Relaxed structures: amorphous SiO2/HfO2 with an oxide layer of 50% Mo and 50% V

Each slab has the added oxide between SiO2 below and HfO2 above. Learned potentials melted, quenched and relaxed it. DFT then relaxed only its middle, for up to 12 steps.

A slab (Hf24Mo4O118Si24V4), relaxed in r2SCAN:
174
Lattice="10.5 0 0 0 10.5 0 0 0 30" pbc="T T F"
O 5.545 3.432 5.133
O 0.218 3.483 5.128
O 7.656 1.917 5.202
O 2.867 2.865 5.167
O 0.972 0.906 5.265
O 0.403 8.743 5.322
O 8.999 10.304 5.322
O 10.279 6.094 5.439
O 8.203 4.44 5.538
Si 1.363 2.436 5.655
Si 7.058 3.302 5.75
Si 0.024 10.211 5.843
Si 9.795 4.607 5.889
O 2.228 7.192 5.851
Si 4.264 2.882 6.013
Si 7.805 0.562 6.067
Si 0.621 7.326 6.062
O 6.435 10.212 6.063
O 4.045 9.175 6.312
O 4.459 1.349 6.541
Si 5.028 10.358 6.845
Si 3.308 7.849 6.86
O 4.31 6.599 7.15
O 1.403 2.57 7.277
O 6.815 3.069 7.321
O 4.238 3.925 7.27
O 10.083 4.404 7.5
O 0.079 10.281 7.481
O 8.265 0.832 7.612
O 0.199 7.421 7.647
O 2.075 5.135 7.682
Si 3.682 5.298 7.904
Si 1.043 3.939 8.077
O 2.537 8.238 8.249
O 5.268 10.115 8.424
Si 9.358 0.05 8.533
Si 6.395 3.273 8.826
Si 1.142 7.799 8.935
O 8.789 9.088 8.895
O 6.269 4.844 9.213
O 5.046 2.5 9.287
O 1.156 3.489 9.589
O 3.67 5.42 9.555
O 7.562 2.639 9.743
O 9.77 0.993 9.779
O 7.63 6.894 9.788
O 1.297 6.512 9.92
O 0.741 8.96 10.022
Si 5.391 9.749 10
Si 8.081 8.388 10.157
O 4.589 8.42 10.42
Si 6.861 5.662 10.49
O 6.899 9.432 10.512
Si 2.553 5.848 10.7
Si 4.735 2.043 10.811
O 4.821 0.443 10.905
Si 1.786 3.176 11.044
O 3.215 2.436 11.141
Si 7.465 2.997 11.323
Si 9.916 1.349 11.368
O 7.716 4.609 11.404
O 9.121 8.206 11.377
O 5.759 6.282 11.476
Si 0.045 8.957 11.501
O 2.022 4.646 11.643
Si 4.68 7.451 11.723
O 0.667 2.29 11.756
O 5.911 2.677 11.774
O 3.21 6.823 11.792
O 8.6 2.076 11.989
O 10.22 10.435 12.056
O 0.951 8.307 12.679
O 5.056 8.144 13.137
Mo 0.576 8.563 14.509
O 9.401 8.591 14.467
O 7.723 0.998 14.606
V 4.445 8.862 14.649
O 5.027 0.071 14.658
O 2.82 8.836 14.668
O 0.865 0.026 14.78
O 8.795 5.239 14.943
O 0.92 6.963 15.248
Mo 6.384 0.879 15.607
O 5.885 2.532 16.016
O 4.985 8.256 16.091
O 1.411 2.163 16.324
Mo 0.649 0.33 16.599
Mo 8.357 5.373 16.555
O 0.653 8.956 16.613
O 6.542 5.203 16.689
O 9.496 0.719 16.919
O 3.655 3.701 17.02
O 1.188 4.872 17.068
O 6.9 0.194 17.176
V 2.018 3.431 17.287
O 9.271 6.824 17.279
Hf 1.003 6.964 17.338
O 8.964 3.943 17.387
O 2.944 7.417 17.495
O 4.082 10.319 17.598
Hf 5.615 3.726 17.704
V 4.076 8.63 18.022
O 1.48 0.349 18.188
Hf 8.24 0.535 18.712
O 7.013 2.625 18.787
O 5.551 8.313 18.814
O 8.663 9.182 18.912
O 2.045 2.713 18.977
O 0.581 7.952 19.069
O 5.041 4.939 19.192
O 7.66 5.646 19.239
Hf 3.298 0.62 19.346
O 9.582 2.006 19.324
O 4.487 2.375 19.28
O 10.222 5.464 19.347
O 2.583 5.318 19.423
Hf 8.973 7.301 19.475
O 3.148 9.05 19.526
Hf 8.773 3.917 19.58
V 3.324 3.921 19.992
O 7.049 0.377 20.347
Hf 6.04 2.143 20.706
Hf 6.167 5.676 20.734
O 1.958 0.426 20.805
Hf 0.488 1.829 20.805
O 7.365 7.543 20.8
Hf 1.218 8.851 20.799
Hf 5.944 8.936 20.76
Hf 1.036 5.644 20.875
O 4.667 0.338 21.037
O 7.274 3.803 21.024
O 10.063 3.746 21.221
O 10.044 7.306 21.245
O 9.976 0.229 21.269
O 2.19 3.753 21.256
O 4.695 3.841 21.289
O 2.118 7.243 21.31
O 4.89 7.259 21.256
O 0.64 2.033 22.887
O 5.889 2.033 22.885
O 0.642 5.534 22.888
O 5.891 5.535 22.887
O 0.641 9.033 22.886
O 5.891 9.033 22.887
O 3.362 2.031 23.081
O 8.613 2.031 23.08
O 3.362 5.529 23.082
O 8.613 5.53 23.082
O 3.363 9.029 23.082
O 8.612 9.03 23.082
Hf 4.476 0.28 23.369
Hf 9.726 0.28 23.369
Hf 4.476 3.78 23.37
Hf 9.728 3.78 23.37
Hf 4.477 7.28 23.371
Hf 9.727 7.281 23.37
Hf 1.89 2.029 24.47
Hf 7.14 2.029 24.47
Hf 1.89 5.529 24.473
Hf 7.141 5.529 24.472
Hf 1.891 9.027 24.472
Hf 7.141 9.028 24.471
O 0.595 0.282 24.844
O 5.844 0.284 24.843
O 0.594 3.783 24.844
O 5.845 3.783 24.842
O 0.594 7.284 24.846
O 5.844 7.283 24.846
O 3.036 0.278 24.893
O 8.286 0.278 24.893
O 3.037 3.779 24.896
O 8.287 3.779 24.895
O 3.035 7.276 24.895
O 8.285 7.278 24.894

A slab (Hf24Mo4O118Si24V4), relaxed in r2SCAN:
174
Lattice="10.5 0 0 0 10.5 0 0 0 30" pbc="T T F"
O 1.528 5.65 5.089
O 10.086 7.745 5.188
O 4.692 8.739 5.23
O 2.846 0.21 5.338
O 2.357 2.89 5.29
O 7.409 8.107 5.277
O 0.362 1.265 5.364
O 3.949 4.829 5.714
O 2.122 8.178 5.709
Si 2.369 4.428 5.844
Si 0.961 7.053 5.77
O 8.904 10.155 5.758
Si 1.901 1.433 5.852
Si 8.849 8.543 5.91
Si 3.306 9.261 5.936
O 8.444 2.309 5.99
O 6.804 4.389 6.003
Si 5.981 8.136 6.04
Si 9.491 1.085 6.21
Si 5.364 5.053 6.484
O 5.612 6.641 6.523
Si 8.04 3.655 6.813
O 9.398 4.539 7.065
O 1.598 4.3 7.299
O 0.579 6.617 7.288
O 6.166 9.104 7.348
O 1.927 1.31 7.485
O 8.875 8.168 7.484
O 3.611 9.394 7.536
O 9.86 1.13 7.797
Si 0.256 5.11 7.803
O 5.057 4.369 7.915
O 7.438 3.297 8.29
Si 4.966 9.235 8.427
Si 0.757 1.27 8.601
Si 6.096 3.803 9.003
Si 8.889 8.178 9.104
O 4.847 7.874 9.326
O 0.115 5.189 9.39
O 0.804 2.592 9.53
O 5.12 10.456 9.471
O 10.418 8.107 9.595
O 0.885 0.08 9.681
O 8.07 6.928 9.72
O 5.391 2.66 9.863
O 8.176 9.431 9.851
O 6.488 4.995 9.979
O 2.435 7.875 10.321
Si 3.993 7.801 10.71
O 3.006 3.239 10.828
Si 7.572 5.839 10.79
Si 0.922 7.953 10.848
Si 1.475 2.809 11.002
Si 10.419 5.219 10.999
Si 5.173 10.49 11.107
Si 4.496 2.787 11.203
Si 0.474 0.196 11.269
O 8.853 5.026 11.321
Si 8.14 9.996 11.379
O 9.397 0.512 11.496
O 4.194 6.4 11.478
O 6.705 0.186 11.585
O 0.487 6.601 11.615
O 4.469 9.099 11.59
O 0.713 4.024 11.705
O 4.425 1.27 11.761
O 1.323 1.437 11.86
O 0.807 9.228 11.856
O 5.143 3.942 12.135
O 6.708 6.228 12.116
Si 5.242 5.55 12.365
O 8.251 8.899 12.596
O 9.874 2.935 13.874
O 4.856 5.72 13.921
O 5.833 8.614 14.169
V 7.573 8.858 14.27
O 3.941 3.398 14.983
O 7.749 10.269 15.112
O 8.188 7.631 15.244
O 4.375 0.364 15.259
Mo 9.788 3.556 15.427
O 0.716 4.822 15.359
O 1.026 7.653 15.499
Mo 4.592 5.038 15.622
V 4.884 9.289 15.559
O 8.487 4.769 15.651
O 8.356 2.211 15.852
O 3.115 5.791 16.123
O 3.515 8.482 16.147
O 5.931 6.133 16.258
Hf 4 2.067 16.493
Mo 1.027 6.287 16.46
O 2.198 1.002 16.582
O 6.012 1.324 16.666
O 0.155 2.616 16.804
O 5.962 9.211 16.844
O 9.744 0.26 16.862
O 5.352 3.791 16.883
Hf 7.827 6.381 16.888
Mo 7.683 1.016 16.953
O 9.908 6.289 17.208
V 0.669 0.985 17.368
O 2.567 3.489 17.519
O 1.82 6.641 18.133
Hf 3.008 8.531 18.142
O 1.307 9.606 18.186
O 7.692 2.339 18.345
O 7.521 5.12 18.524
O 4.716 7.492 18.545
O 7.686 7.64 18.499
O 4.402 2.261 18.567
O 7.668 10.418 18.562
O 4.271 10.036 18.811
Hf 6.057 3.743 18.917
O 4.269 4.875 19.022
Hf 6.141 8.999 19.017
O 0.615 1.278 19.128
V 2.803 3.86 19.119
O 0.993 4.207 19.429
O 10.291 7.94 20.001
Hf 0.881 6.317 20.143
O 2.557 7.872 20.135
Hf 0.752 9.659 20.092
Hf 4.285 1.061 20.214
Hf 7.833 1.28 20.231
Hf 7.761 6.395 20.175
Hf 4.354 6.559 20.286
O 6.088 2.41 20.421
O 2.746 2.627 20.394
Hf 0.542 2.596 20.619
O 9.162 2.736 20.616
O 6.148 7.719 20.593
O 6.119 5.184 20.664
O 9.546 5.512 20.742
O 6.08 10.419 20.67
O 2.522 0.02 20.808
O 9.522 0.004 20.781
O 2.654 5.347 20.783
O 4.307 1.25 22.385
O 0.806 1.251 22.383
O 7.809 1.253 22.384
O 0.809 6.5 22.383
O 4.308 6.5 22.38
O 7.807 6.502 22.382
O 0.812 3.974 22.579
O 4.31 3.973 22.58
O 7.81 3.975 22.578
O 0.814 9.225 22.581
O 4.31 9.223 22.581
O 7.81 9.225 22.579
Hf 2.56 5.088 22.867
Hf 6.06 5.089 22.866
Hf 9.561 5.089 22.865
Hf 2.562 10.339 22.87
Hf 6.06 10.339 22.869
Hf 9.562 10.338 22.867
Hf 0.81 2.502 23.968
Hf 4.31 2.503 23.969
Hf 7.811 2.503 23.968
Hf 0.811 7.752 23.967
Hf 4.31 7.751 23.967
Hf 7.809 7.753 23.967
O 2.558 1.21 24.34
O 6.06 1.21 24.34
O 9.56 1.206 24.34
O 2.562 6.46 24.337
O 6.058 6.459 24.337
O 9.559 6.457 24.337
O 9.56 3.648 24.39
O 2.56 3.651 24.397
O 6.061 3.651 24.394
O 2.561 8.9 24.399
O 6.06 8.9 24.395
O 9.561 8.897 24.39

A slab (Hf24Mo4O118Si24V4), relaxed in r2SCAN:
174
Lattice="10.5 0 0 0 10.5 0 0 0 30" pbc="T T F"
O 2.196 9.582 5.028
O 3.457 1.497 5.168
O 4.907 9.695 5.187
O 2.229 6.995 5.313
O 3.56 4.339 5.41
O 10.252 8.343 5.544
Si 3.481 10.419 5.598
Si 1.383 8.343 5.747
O 7.583 8.795 5.798
Si 3.714 2.834 6.097
Si 2.72 5.62 6.077
O 10.402 2.577 6.308
Si 6.082 9.27 6.263
O 9.355 0.16 6.383
O 1.267 4.969 6.398
Si 9.071 9.065 6.454
O 5.261 2.635 6.618
O 6.335 0.138 7.079
Si 0.986 3.529 7.072
O 5.471 8.047 7.127
Si 9.438 1.567 7.164
O 2.467 2.821 7.194
O 3.37 10.364 7.239
O 7.912 2.169 7.317
O 3.667 6.087 7.324
Si 6.341 1.71 7.434
O 1.453 8.596 7.353
O 9.073 8.654 8.043
Si 4.519 7.212 8.136
Si 2.511 9.425 8.257
O 0.241 3.894 8.445
O 10.253 1.353 8.558
O 9.43 6.233 8.784
O 3.45 8.221 8.847
O 5.858 1.625 9.004
O 5.598 6.849 9.31
Si 9.332 7.731 9.389
O 1.773 10.325 9.352
Si 9.934 4.849 9.484
O 6.401 9.5 9.459
Si 0.598 0.846 9.791
Si 5.85 0.403 10.077
Si 6.387 8.028 10.165
O 7.978 7.716 10.324
O 0.183 7.958 10.341
O 8.643 4.285 10.372
O 0.594 5.117 10.562
O 4.362 10.468 10.624
O 10.012 0.083 10.704
O 1.206 2.071 10.657
O 6.786 0.841 11.322
O 2.804 8.331 11.408
O 5.466 8.229 11.523
Si 1.22 7.999 11.66
Si 4.144 9.213 11.678
Si 8.201 4.425 11.964
Si 0.562 5.115 12.167
Si 1.341 2.239 12.276
Si 10.182 10.373 12.293
O 7.145 5.62 12.387
O 7.619 3.015 12.521
O 1.097 6.604 12.499
O 0.807 9.264 12.587
O 2.712 1.572 12.718
Si 6.788 1.626 12.744
O 1.384 3.809 12.671
O 9.561 4.875 12.737
O 8.809 9.651 12.726
O 0.115 1.324 12.916
O 5.244 1.938 13.131
O 4.171 9.94 13.141
O 4.628 5.378 13.3
Si 3.973 1.02 13.538
O 7.344 0.684 13.944
Mo 6.047 5.999 13.926
O 6.982 8.192 13.968
V 7.991 9.438 14.256
O 2.439 7.653 14.544
O 6.649 4.755 14.97
O 9.431 8.608 14.988
O 3.649 1.218 15.111
O 5.095 7.081 15.265
O 1.142 2.962 15.492
Mo 3.319 7.066 15.843
V 2.267 1.764 16.119
O 0.463 6.169 16.06
O 8.34 6.278 16.075
O 7.681 10.087 16.135
V 9.693 7.31 16.17
O 2.895 5.362 16.26
O 1.478 0.494 16.624
O 7.157 2.581 16.615
Hf 1.178 4.394 16.88
Hf 7.763 4.614 17.061
Mo 7.764 0.996 17.182
O 2.834 8.028 17.245
O 9.676 3.98 17.398
O 5.865 5.377 17.386
O 2.64 2.844 17.482
O 9.397 1.328 17.647
O 9.732 7.973 17.68
O 6.21 8.193 17.711
Mo 6.041 6.751 18.537
O 7.877 6.009 18.72
O 7.014 0.742 18.802
O 1.112 4.215 19.063
O 4.252 6.684 19.063
O 7.773 3.56 19.155
O 0.83 6.878 19.233
O 4.09 9.367 19.213
O 4.405 1.518 19.259
O 0.988 1.679 19.326
Hf 9.857 2.825 19.258
O 0.76 9.302 19.333
Hf 2.62 8.111 19.422
O 8.291 8.781 19.408
O 4.465 4.002 19.46
Hf 2.763 2.7 19.607
Hf 6.017 2.623 19.747
V 9.85 8.123 19.655
O 9.334 1.249 20.512
O 6.214 6.44 20.532
Hf 4.391 0.023 20.729
Hf 7.91 5.242 20.671
Hf 0.926 5.5 20.711
Hf 0.864 0.23 20.777
Hf 4.338 5.448 20.812
O 9.508 6.679 20.795
Hf 7.78 10.334 20.756
O 2.66 6.602 20.943
O 9.713 4.072 20.997
O 2.669 1.274 21.071
O 6.226 1.28 21.127
O 2.583 4.072 21.218
O 2.534 9.269 21.219
O 6.117 9.271 21.246
O 6.243 4.025 21.271
O 9.729 9.281 21.256
O 0.891 5.185 22.887
O 4.39 5.184 22.889
O 7.892 5.185 22.888
O 0.891 10.433 22.869
O 4.387 10.432 22.869
O 7.89 10.433 22.871
O 0.892 2.662 23.078
O 4.395 2.659 23.078
O 7.894 2.661 23.079
O 0.891 7.907 23.07
O 4.392 7.907 23.072
O 7.892 7.907 23.071
Hf 2.644 3.776 23.374
Hf 6.143 3.776 23.375
Hf 9.643 3.777 23.374
Hf 2.642 9.024 23.354
Hf 6.142 9.024 23.354
Hf 9.642 9.023 23.354
Hf 0.893 1.187 24.457
Hf 4.393 1.185 24.457
Hf 7.894 1.187 24.458
Hf 0.892 6.443 24.467
Hf 4.391 6.444 24.468
Hf 7.891 6.443 24.468
O 2.64 5.151 24.843
O 6.142 5.152 24.842
O 9.64 5.151 24.843
O 2.643 10.398 24.822
O 6.141 10.398 24.821
O 9.645 10.396 24.822
O 2.643 2.337 24.893
O 6.145 2.336 24.896
O 9.643 2.336 24.896
O 2.641 7.593 24.887
O 6.142 7.594 24.889
O 9.641 7.593 24.889

A slab (Hf24Mo4O118Si24V4), relaxed in r2SCAN:
174
Lattice="10.5 0 0 0 10.5 0 0 0 31" pbc="T T F"
O 2.8 1.732 5.471
O 3.78 4.45 5.564
O 2.109 9.531 5.704
O 5.702 6.305 5.819
O 2.849 6.98 5.896
Si 4.111 5.93 6.215
Si 3.501 2.99 6.253
O 8.087 7.658 6.29
Si 2.239 0.499 6.402
Si 1.842 8.138 6.545
O 0.204 7.961 6.602
O 4.866 2.257 6.744
O 8.111 5.045 6.692
Si 7.133 6.383 6.691
O 0.777 1.049 6.829
O 9.102 10.183 6.807
O 8.94 2.442 7.117
Si 9.228 8.556 7.059
Si 9.775 1.052 7.416
O 2.535 3.349 7.518
O 3.264 0.193 7.683
Si 8.142 3.76 7.717
O 4.159 5.885 7.839
O 6.579 3.515 7.995
O 2.259 8.384 8.114
Si 5.511 2.351 8.218
O 6.653 6.576 8.234
O 4.837 8.443 8.248
O 8.918 8.432 8.65
Si 3.508 9.333 8.577
Si 5.133 6.892 8.682
O 6.283 1.079 8.864
O 9.939 0.973 9.036
Si 2.794 3.078 9.087
O 8.663 4.085 9.228
O 4.367 2.756 9.287
O 1.961 1.75 9.577
O 2.343 4.332 10.019
Si 8.333 8.538 10.133
Si 0.456 1.571 10.167
O 4.941 6.587 10.238
O 3.638 9.74 10.152
O 7.623 9.985 10.337
Si 6.871 0.905 10.364
O 0.107 3.09 10.579
O 0.033 5.781 10.616
O 7.423 7.266 10.594
Si 7.997 3.839 10.707
O 6.594 4.661 10.743
O 7.712 2.221 10.842
Si 0.975 4.45 10.852
Si 6.277 6.202 11.088
O 9.515 8.525 11.222
O 5.581 0.746 11.313
O 0.363 0.651 11.501
Si 4.522 10.048 11.489
O 8.756 4.518 12
O 5.259 8.724 12.015
Si 10.013 5.556 12.199
O 0.895 4.67 12.494
O 6.036 6.41 12.678
O 3.667 0.033 12.778
Si 9.141 8.334 12.786
O 1.949 8.481 13.001
Si 0.04 0.515 13.082
O 9.691 6.83 13.129
Si 6.055 7.953 13.198
O 7.581 8.468 13.172
O 9.789 9.641 13.482
O 9.781 1.839 13.603
V 2.565 9.674 13.825
O 1.393 0.451 13.988
O 5.351 8.213 14.634
Si 9.529 2.713 14.922
O 10.127 4.227 14.936
O 7.922 2.729 15.175
O 7.893 0.219 15.524
O 2.965 9.104 15.489
O 8.454 7.967 15.689
O 2.283 4.263 15.921
O 7.043 5.71 15.891
V 4.507 8.031 16.242
O 0.013 9.808 16.242
O 10.247 2.245 16.326
O 3.862 6.617 16.258
O 5.728 2.657 16.392
V 8.864 9.528 16.377
Mo 0.728 4.268 16.523
O 3.006 1.131 16.616
Mo 7.266 1.783 16.641
V 7.488 6.866 16.857
O 0.369 5.894 17.138
O 6.044 7.8 17.238
Hf 1.939 9.755 17.244
O 5.849 0.51 17.251
Mo 4.375 1.651 17.582
O 8.387 0.406 17.786
O 3.823 8.932 17.832
O 7.994 2.823 17.971
O 8.675 8.508 17.967
O 0.887 3.398 18.175
O 4.241 3.308 18.275
O 8.204 5.996 18.289
O 0.988 8.43 18.33
Hf 10.007 1.683 18.484
O 1.184 0.546 18.572
Hf 10.065 7.064 18.846
O 4.064 0.877 19.153
Hf 8.075 9.579 19.648
O 6.324 0.308 19.786
Hf 8.177 4.404 19.831
O 6.064 5.01 19.794
O 10.025 5.36 19.816
Hf 4.693 9.198 19.767
O 9.638 0.287 19.93
O 2.739 5.199 19.851
O 9.731 2.923 20.052
Hf 4.287 3.939 20.212
O 6.593 8.184 20.179
Hf 0.993 4 20.263
O 9.435 8.281 20.331
Hf 0.741 9.503 20.28
O 2.8 9.693 20.252
O 2.482 2.656 20.517
O 1.238 7.551 20.684
O 7.287 2.584 20.79
O 4.306 7.504 20.757
Hf 6.165 6.455 21.258
Hf 3.018 0.929 21.356
Mo 6.434 1.185 21.4
O 4.812 2.275 21.409
O 7.88 5.377 21.543
Hf 2.642 6.523 21.461
O 4.79 10.322 21.714
O 1.193 0.203 21.822
O 4.538 5.236 21.822
O 7.779 10.482 21.771
O 1.256 5.05 21.881
O 2.854 3.499 23.431
O 6.354 3.498 23.433
O 9.853 3.5 23.435
O 2.854 8.747 23.432
O 6.353 8.748 23.432
O 9.852 8.749 23.431
O 2.854 0.775 23.627
O 6.354 0.775 23.629
O 9.853 0.776 23.628
O 2.854 6.026 23.629
O 6.355 6.025 23.629
O 9.855 6.027 23.625
Hf 1.103 4.913 23.917
Hf 4.604 4.913 23.917
Hf 8.104 4.912 23.916
Hf 1.103 10.163 23.914
Hf 4.604 10.162 23.916
Hf 8.102 10.164 23.916
Hf 2.854 2.248 25.015
Hf 6.354 2.25 25.017
Hf 9.854 2.249 25.017
Hf 2.854 7.499 25.016
Hf 6.355 7.497 25.016
Hf 9.854 7.498 25.015
O 1.103 1.102 25.439
O 4.604 1.103 25.441
O 8.104 1.104 25.441
O 1.107 3.543 25.389
O 4.6 3.543 25.39
O 8.101 3.545 25.391
O 1.103 6.352 25.441
O 4.605 6.353 25.441
O 8.106 6.352 25.441
O 1.102 8.793 25.387
O 4.603 8.793 25.389
O 8.102 8.793 25.389

A slab (Hf24Mo4O118Si24V4), relaxed in r2SCAN:
174
Lattice="10.5 0 0 0 10.5 0 0 0 31" pbc="T T F"
O 2.996 5.014 5.373
O 5.246 6.572 5.713
O 5.366 3.873 5.774
Si 4.455 5.193 6.076
O 0.257 4.085 6.337
O 7.318 8.254 6.308
Si 1.819 4.564 6.44
O 7.016 1.911 6.512
O 10.146 8.079 6.662
Si 5.887 7.631 6.798
O 3.101 0.407 6.894
Si 5.922 2.995 7.034
O 2.465 3.141 6.962
O 1.563 6.036 7.104
Si 8.675 8.676 7.146
O 4.772 8.794 7.051
O 8.685 10.321 7.195
Si 8.118 1.306 7.546
Si 0.922 7.451 7.543
O 2.119 8.527 7.48
Si 3.167 1.871 7.642
Si 3.418 9.474 7.627
O 9.255 2.443 7.657
O 4.248 5.209 7.734
O 4.739 2.2 7.79
Si 10.026 3.853 7.791
O 6.521 4.073 8.125
O 9.201 5.213 8.191
O 6.17 6.789 8.172
Si 5.619 5.339 8.644
O 8.483 7.932 8.572
O 0.644 3.569 8.944
O 7.323 1.287 8.961
O 0.328 7.123 9.036
O 2.486 1.594 9.097
Si 9.276 6.598 9.09
O 3.622 9.763 9.23
O 1.054 10.018 9.812
Si 2.541 0.213 9.943
O 9 2.909 10.316
O 5.855 5.458 10.255
Si 8.008 1.608 10.393
Si 0.114 3.051 10.433
O 8.525 6.234 10.472
O 8.95 0.289 10.606
Si 0.018 0.068 10.921
O 0.565 1.617 11.092
Si 7.142 5.832 11.231
O 2.978 0.42 11.46
O 6.934 1.963 11.557
O 0.564 4.067 11.614
O 7.463 4.509 12.08
O 0.168 9.537 12.165
O 6.793 7.005 12.29
O 2.7 2.816 12.621
O 5.562 9.339 12.554
Si 6.911 3.138 12.699
O 8.193 9.249 12.702
Si 3.012 1.231 12.846
Si 1.35 3.64 12.969
Si 6.817 8.458 12.995
O 5.417 3.491 13.332
Si 9.61 9.534 13.397
O 4.447 0.988 13.515
O 1.808 5.073 13.61
O 1.899 0.678 13.881
O 7.832 2.701 13.945
O 9.824 0.499 14.056
O 0.518 2.846 14.117
O 3.523 9.028 14.242
V 4.85 9.869 14.174
O 9.469 5.651 14.507
Si 0.614 1.292 14.617
O 6.596 8.537 14.634
O 9.671 8.463 14.617
O 4.168 5.729 14.809
V 5.064 4.151 14.925
V 2.43 5.759 15.053
O 1.358 7.097 15.334
O 7.773 0.67 15.541
O 6.591 4.187 15.584
Mo 9.963 6.794 15.619
O 5.161 0.02 15.821
Mo 7.731 2.438 15.847
O 4.178 3.087 15.855
O 0.794 1.069 16.226
O 2.113 4.699 16.277
Hf 7.685 9.282 16.265
O 9.23 2.917 16.424
O 8.439 7.376 16.696
O 3.828 8.01 16.677
O 9.468 9.786 17.047
O 10.24 5.834 17.11
Si 0.275 0.106 17.43
O 6.715 2.212 17.36
O 4.728 5.359 17.486
Hf 5.214 0.769 17.642
O 6.57 9.65 17.804
Hf 3.247 3.902 17.894
O 1.426 9.484 17.904
O 7.407 4.866 18.084
Mo 3.097 8.333 18.141
O 1.983 6.911 18.289
O 4.443 2.501 18.59
V 6 5.653 18.581
Hf 8.823 6.303 18.569
O 3.919 10.006 18.573
O 1.683 2.74 18.719
O 6.78 7.199 18.758
O 10.489 0.735 18.937
O 4.391 7.655 19.463
O 2.841 4.903 19.564
O 10.204 4.97 19.587
O 10.023 7.725 19.61
O 6.049 0.691 19.656
Hf 5.995 9.162 19.797
O 5.474 4.653 19.913
Hf 0.568 9.563 20.033
Hf 6.092 2.603 20.103
Hf 1.263 6.221 20.138
Mo 1.333 2.155 20.376
O 2.042 8.27 20.442
O 7.869 3.164 20.582
O 8.105 6.074 20.639
O 1.857 0.503 20.749
O 7.668 8.987 20.704
O 2.526 3.004 21.299
Hf 9.135 4.435 21.286
O 10.452 2.744 21.444
Hf 3.943 4.591 21.402
Hf 3.736 7.771 21.515
Hf 8.932 7.781 21.491
O 5.031 9.282 21.604
O 2.5 6.054 21.712
O 5.152 2.877 21.778
O 10.258 9.375 21.785
O 5.047 6.238 21.896
O 10.383 6.176 21.872
O 3.868 0.901 23.519
O 9.119 0.902 23.508
O 3.869 4.38 23.517
O 9.12 4.379 23.509
O 3.881 7.89 23.514
O 9.132 7.89 23.504
O 1.149 0.892 23.714
O 6.397 0.892 23.713
O 1.149 4.385 23.715
O 6.398 4.385 23.713
O 1.16 7.888 23.705
O 6.408 7.889 23.701
Hf 0.032 2.638 23.998
Hf 5.281 2.639 24.005
Hf 0.045 6.136 23.991
Hf 5.293 6.138 23.995
Hf 0.045 9.639 23.989
Hf 5.292 9.639 23.997
Hf 2.623 0.89 25.105
Hf 7.876 0.891 25.097
Hf 2.624 4.385 25.104
Hf 7.876 4.385 25.097
Hf 2.63 7.887 25.098
Hf 7.882 7.888 25.089
O 1.475 2.638 25.527
O 3.919 2.641 25.486
O 6.728 2.64 25.526
O 9.169 2.64 25.477
O 1.486 6.141 25.522
O 3.927 6.138 25.468
O 6.737 6.143 25.518
O 9.177 6.137 25.46
O 1.485 9.635 25.521
O 3.926 9.641 25.469
O 6.738 9.636 25.519
O 9.178 9.642 25.458
